Relaxed crystal structures

VS2 (R-3m), relaxed in r2SCAN+rVV10:
{"group": "R-3m", "cell": {"a": 6.891, "c": 25.596}, "sites": [["V", "9e", 0.5, 0, 0], ["V", "6c", 0, 0, 0.0805], ["S", "6c", 0, 0, 0.1594], ["S", "6c", 0, 0, 0.3844], ["S", "18h", 0.8217, 0.1783, 0.0579]]}

V2S5 (P-3m1), relaxed in r2SCAN+rVV10:
{"group": "P-3m1", "cell": {"a": 6.477, "c": 7.689}, "sites": [["V", "1a", 0, 0, 0], ["V", "3e", 0.5, 0, 0], ["S", "2d", "1/3", "2/3", 0.1879], ["S", "2d", "1/3", "2/3", 0.4391], ["S", "6i", 0.8326, 0.1674, 0.1857]]}

V4S7 (C2/m), relaxed in r2SCAN+rVV10:
{"group": "C2/m", "cell": {"a": 11.65, "b": 6.829, "c": 30.141, "beta": 101.12}, "sites": [["V", "4i", 0.2253, 0, 0.9941], ["V", "4g", 0, 0.2195, 0], ["V", "4i", 0.3033, 0, 0.0947], ["V", "4i", 0.3806, 0, 0.195], ["V", "4i", 0.832, 0, 0.1835], ["V", "8j", 0.1068, 0.2806, 0.1897], ["V", "4i", 0.9106, 0, 0.2843], ["V", "4i", 0.4387, 0, 0.3766], ["V", "4i", 0.9417, 0, 0.385], ["V", "8j", 0.2194, 0.2253, 0.3774], ["S", "4i", 0.4289, 0, 0.0388], ["S", "4i", 0.9531, 0, 0.0533], ["S", "8j", 0.192, 0.2454, 0.0467], ["S", "4i", 0.1771, 0, 0.1506], ["S", "4i", 0.6534, 0, 0.1363], ["S", "8j", 0.4147, 0.2457, 0.1426], ["S", "4i", 0.558, 0, 0.2427], ["S", "4i", 0.0363, 0, 0.2288], ["S", "8j", 0.299, 0.2542, 0.2358], ["S", "4i", 0.2641, 0, 0.3259], ["S", "4i", 0.7639, 0, 0.3324], ["S", "8j", 0.5152, 0.2587, 0.3348], ["S", "4i", 0.6437, 0, 0.4168], ["S", "4i", 0.143, 0, 0.4231], ["S", "8j", 0.3951, 0.24, 0.4285], ["S", "4i", 0.6792, 0, 0.4836]]}

V7S15 (P-1), relaxed in r2SCAN+rVV10:
{"group": "P-1", "cell": {"a": 6.841, "b": 6.937, "c": 20.225, "alpha": 99.41, "beta": 82.69, "gamma": 120.48}, "sites": [["V", "2i", 0.4595, 0.2253, 0.991], ["V", "2i", 0.0004, 0.2195, -0.0002], ["V", "2i", 0.4894, 0.3108, 0.1394], ["V", "2i", 0.4054, 0.3466, 0.2872], ["V", "2i", 0.4014, 0.8262, 0.2784], ["V", "2i", 0.9897, 0.8713, 0.2749], ["V", "2i", 0.983, 0.377, 0.2754], ["S", "2i", 0.8098, 0.4322, 0.0578], ["S", "2i", 0.8362, 0.9559, 0.0781], ["S", "2i", 0.3276, 0.4406, 0.068], ["S", "2i", 0.3273, 0.9516, 0.0682], ["S", "2i", 0.1309, 0.166, 0.2065], ["S", "2i", 0.1247, 0.6565, 0.2028], ["S", "2i", 0.6235, 0.6575, 0.2166], ["S", "2i", 0.6178, 0.1731, 0.2186], ["S", "2i", 0.7694, 0.549, 0.3405], ["S", "2i", 0.768, 0.0411, 0.3344], ["S", "2i", 0.2638, 0.0431, 0.3518], ["S", "2i", 0.2493, 0.5511, 0.3557], ["S", "2i", 0.8165, 0.6394, 0.4445], ["S", "2i", 0.8122, 0.1123, 0.4385], ["S", "2i", 0.6356, 0.8029, 0.472]]}

V7S13 (P-1), relaxed in r2SCAN+rVV10:
{"group": "P-1", "cell": {"a": 11.735, "b": 6.784, "c": 18.767, "alpha": 84.25, "beta": 77.51, "gamma": 90.01}, "sites": [["V", "2i", 0.2314, 1.0009, 0.9915], ["V", "2i", 0.7317, 0.5032, 0.9896], ["V", "2i", 0.0005, 0.2201, 0.9997], ["V", "2i", 0.5003, 0.7203, 0.9997], ["V", "2i", 0.2023, 0.9552, 0.1545], ["V", "2i", 0.704, 0.4599, 0.1528], ["V", "2i", 0.1173, -0.066, 0.3163], ["V", "2i", 0.6284, 0.4304, 0.3163], ["V", "2i", 0.1239, 0.4006, 0.3073], ["V", "2i", 0.6319, 0.9044, 0.3049], ["V", "2i", 0.4224, 0.1629, 0.3017], ["V", "2i", 0.9117, 0.6464, 0.3085], ["V", "2i", 0.4161, 0.6741, 0.3074], ["V", "2i", 0.9032, 0.19, 0.3074], ["S", "2i", 0.3873, 0.9811, 0.0651], ["S", "2i", 0.8876, 0.4821, 0.0634], ["S", "2i", 0.3956, 0.4769, 0.0867], ["S", "2i", 0.8944, -0.0227, 0.0859], ["S", "2i", 0.1422, 0.2242, 0.076], ["S", "2i", 0.6436, 0.7274, 0.0741], ["S", "2i", 0.1419, 0.7313, 0.0765], ["S", "2i", 0.643, 0.2334, 0.0749], ["S", "2i", 0.0029, -0.0602, 0.231], ["S", "2i", 0.5081, 0.4456, 0.229], ["S", "2i", 0.0066, 0.4393, 0.2238], ["S", "2i", 0.5076, 0.934, 0.224], ["S", "2i", 0.2516, 0.1802, 0.2365], ["S", "2i", 0.7549, 0.6799, 0.2344], ["S", "2i", 0.247, 0.6963, 0.2457], ["S", "2i", 0.7481, 0.1972, 0.2378], ["S", "2i", 0.2822, -0.0864, 0.3778], ["S", "2i", 0.7833, 0.4008, 0.3818], ["S", "2i", 0.2873, 0.3866, 0.3707], ["S", "2i", 0.7912, 0.8973, 0.3676], ["S", "2i", 0.032, 0.6386, 0.3889], ["S", "2i", 0.5359, 0.1394, 0.3861], ["S", "2i", 0.0212, 0.154, 0.3936], ["S", "2i", 0.529, 0.6528, 0.3936], ["S", "2i", 0.2584, -0.0277, 0.4853], ["S", "2i", 0.2565, 0.2915, 0.4814]]}

V13S27 (P21), relaxed in r2SCAN+rVV10:
{"group": "P2_1", "cell": {"a": 11.699, "b": 6.68, "c": 19.422, "beta": 99.12}, "sites": [["V", "2a", 0.981, 0.2497, 0.9945], ["V", "2a", 0.487, 0.75, 0.0047], ["V", "2a", 0.7424, 0.4743, 0.9989], ["V", "2a", 0.7426, 0.027, 0.9989], ["V", "2a", 0.0437, 0.2494, 0.1464], ["V", "2a", 0.063, 0.2655, 0.3006], ["V", "2a", 0.5528, 0.7711, 0.2963], ["V", "2a", 0.0654, 0.7369, 0.2926], ["V", "2a", 0.559, 0.2388, 0.2959], ["V", "2a", 0.3418, 0.4867, 0.2969], ["V", "2a", 0.8494, 0.9793, 0.291], ["V", "2a", 0.3367, 0.0187, 0.2938], ["V", "2a", 0.8421, 0.5192, 0.2922], ["S", "2a", 0.1767, 0.25, 0.0638], ["S", "2a", 0.6814, 0.7506, 0.0638], ["S", "2a", 0.1956, 0.7507, 0.08], ["S", "2a", 0.6831, 0.2508, 0.0773], ["S", "2a", 0.933, 0.4985, 0.0718], ["S", "2a", 0.4378, 0.0028, 0.0732], ["S", "2a", 0.933, 0.0012, 0.0719], ["S", "2a", 0.4377, 0.4988, 0.0733], ["S", "2a", 0.8897, 0.2526, 0.2197], ["S", "2a", 0.3893, 0.7533, 0.2207], ["S", "2a", 0.8932, 0.7468, 0.2127], ["S", "2a", 0.3926, 0.2526, 0.2166], ["S", "2a", 0.1433, 0.4952, 0.2236], ["S", "2a", 0.6478, 0.9988, 0.2326], ["S", "2a", 0.1389, 0.01, 0.2266], ["S", "2a", 0.6434, 0.5099, 0.2364], ["S", "2a", 0.2569, 0.2521, 0.3634], ["S", "2a", 0.7591, 0.7514, 0.3624], ["S", "2a", 0.2577, 0.7504, 0.355], ["S", "2a", 0.7644, 0.2456, 0.3551], ["S", "2a", 0.0164, 0.9943, 0.3696], ["S", "2a", 0.5122, 0.5014, 0.3718], ["S", "2a", 0.0099, 0.5095, 0.3746], ["S", "2a", 0.5038, 0.0063, 0.3751], ["S", "2a", 0.8258, 0.7658, 0.4696], ["S", "2a", 0.8264, 0.2543, 0.4629], ["S", "2a", 0.7439, 0.0152, 0.4975]]}

V13S27 (P-1), relaxed in r2SCAN:
{"group": "P-1", "cell": {"a": 11.712, "b": 6.721, "c": 19.683, "alpha": 95.33, "beta": 91.26, "gamma": 89.99}, "sites": [["V", "2i", 0.1439, 0.1068, 0.9959], ["V", "2i", 0.3681, 0.4047, -0.0039], ["V", "2i", 0.3686, 0.8636, 0.0008], ["V", "2i", 0.1426, 0.6416, 0.0005], ["V", "2i", 0.1279, 0.1688, 0.146], ["V", "2i", 0.1069, 0.2276, 0.2965], ["V", "2i", 0.6245, 0.7249, 0.2859], ["V", "2i", 0.1069, 0.6938, 0.2921], ["V", "2i", 0.6286, 0.1955, 0.2896], ["V", "2i", 0.409, 0.4342, 0.2862], ["V", "2i", 0.8803, 0.9209, 0.2957], ["V", "2i", 0.4033, 0.9743, 0.2879], ["V", "2i", 0.8836, 0.4634, 0.2892], ["S", "2i", 0.0472, 0.3826, 0.0624], ["S", "2i", 0.5479, 0.8841, 0.0622], ["S", "2i", 0.2959, 0.6494, 0.0762], ["S", "2i", 0.7866, 0.1517, 0.0772], ["S", "2i", 0.296, 0.1476, 0.0731], ["S", "2i", 0.7927, 0.6397, 0.0719], ["S", "2i", 0.0447, 0.8995, 0.0688], ["S", "2i", 0.542, 0.3925, 0.0702], ["S", "2i", 0.9588, 0.1827, 0.2185], ["S", "2i", 0.463, 0.6887, 0.2173], ["S", "2i", 0.9581, 0.682, 0.2152], ["S", "2i", 0.4727, 0.1805, 0.211], ["S", "2i", 0.212, 0.4344, 0.227], ["S", "2i", 0.716, 0.9348, 0.2196], ["S", "2i", 0.2083, 0.9537, 0.2304], ["S", "2i", 0.7103, 0.444, 0.2244], ["S", "2i", 0.3007, 0.2247, 0.3556], ["S", "2i", 0.7946, 0.7182, 0.363], ["S", "2i", 0.3031, 0.717, 0.3471], ["S", "2i", 0.8025, 0.2128, 0.3544], ["S", "2i", 0.045, 0.9721, 0.3645], ["S", "2i", 0.556, 0.4746, 0.3611], ["S", "2i", 0.0372, 0.4845, 0.3699], ["S", "2i", 0.553, 0.9788, 0.3661], ["S", "2i", 0.3432, 0.2733, 0.461], ["S", "2i", 0.3335, 0.7563, 0.453], ["S", "2i", 0.2504, 0.522, 0.4882]]}

V10S21 (P-1), relaxed in r2SCAN+rVV10:
{"group": "P-1", "cell": {"a": 6.779, "b": 10.109, "c": 19.735, "alpha": 99.95, "beta": 89.43, "gamma": 119.8}, "sites": [["V", "2i", 0.7733, 0.0103, 0.9939], ["V", "2i", 0.7796, 0.3499, 0.9985], ["V", "2i", 0.7686, 0.6527, 1.0035], ["V", "2i", 0.7849, 0.0575, 0.1443], ["V", "2i", 0.7945, 0.1132, 0.2963], ["V", "2i", 0.7816, 0.4496, 0.2887], ["V", "2i", 0.7717, 0.7525, 0.2883], ["V", "2i", 0.3418, 0.4397, 0.2864], ["V", "2i", 0.3604, 0.7949, 0.2855], ["V", "2i", 0.3474, 0.1453, 0.2892], ["S", "2i", 0.1011, 0.1476, 0.0732], ["S", "2i", 0.1005, 0.4777, 0.0765], ["S", "2i", 0.0997, 0.8021, 0.0765], ["S", "2i", 0.6083, 0.1403, 0.0677], ["S", "2i", 0.5972, 0.4676, 0.0682], ["S", "2i", 0.6083, 0.8083, 0.0637], ["S", "2i", 0.4667, 0.9807, 0.2156], ["S", "2i", 0.4679, 0.3075, 0.2094], ["S", "2i", 0.4581, 0.63, 0.213], ["S", "2i", 0.9595, 0.3083, 0.2245], ["S", "2i", 0.9736, 0.6462, 0.2247], ["S", "2i", 0.9594, 0.9768, 0.2246], ["S", "2i", 0.1693, 0.2588, 0.3595], ["S", "2i", 0.1681, 0.5845, 0.3485], ["S", "2i", 0.1692, 0.9223, 0.3473], ["S", "2i", 0.6696, 0.2682, 0.366], ["S", "2i", 0.6564, 0.5867, 0.3669], ["S", "2i", 0.6715, 0.9186, 0.3645], ["S", "2i", 0.2497, 0.6507, 0.456], ["S", "2i", 0.2571, 0.9841, 0.4547], ["S", "2i", 0.0869, 0.7735, 0.4841]]}
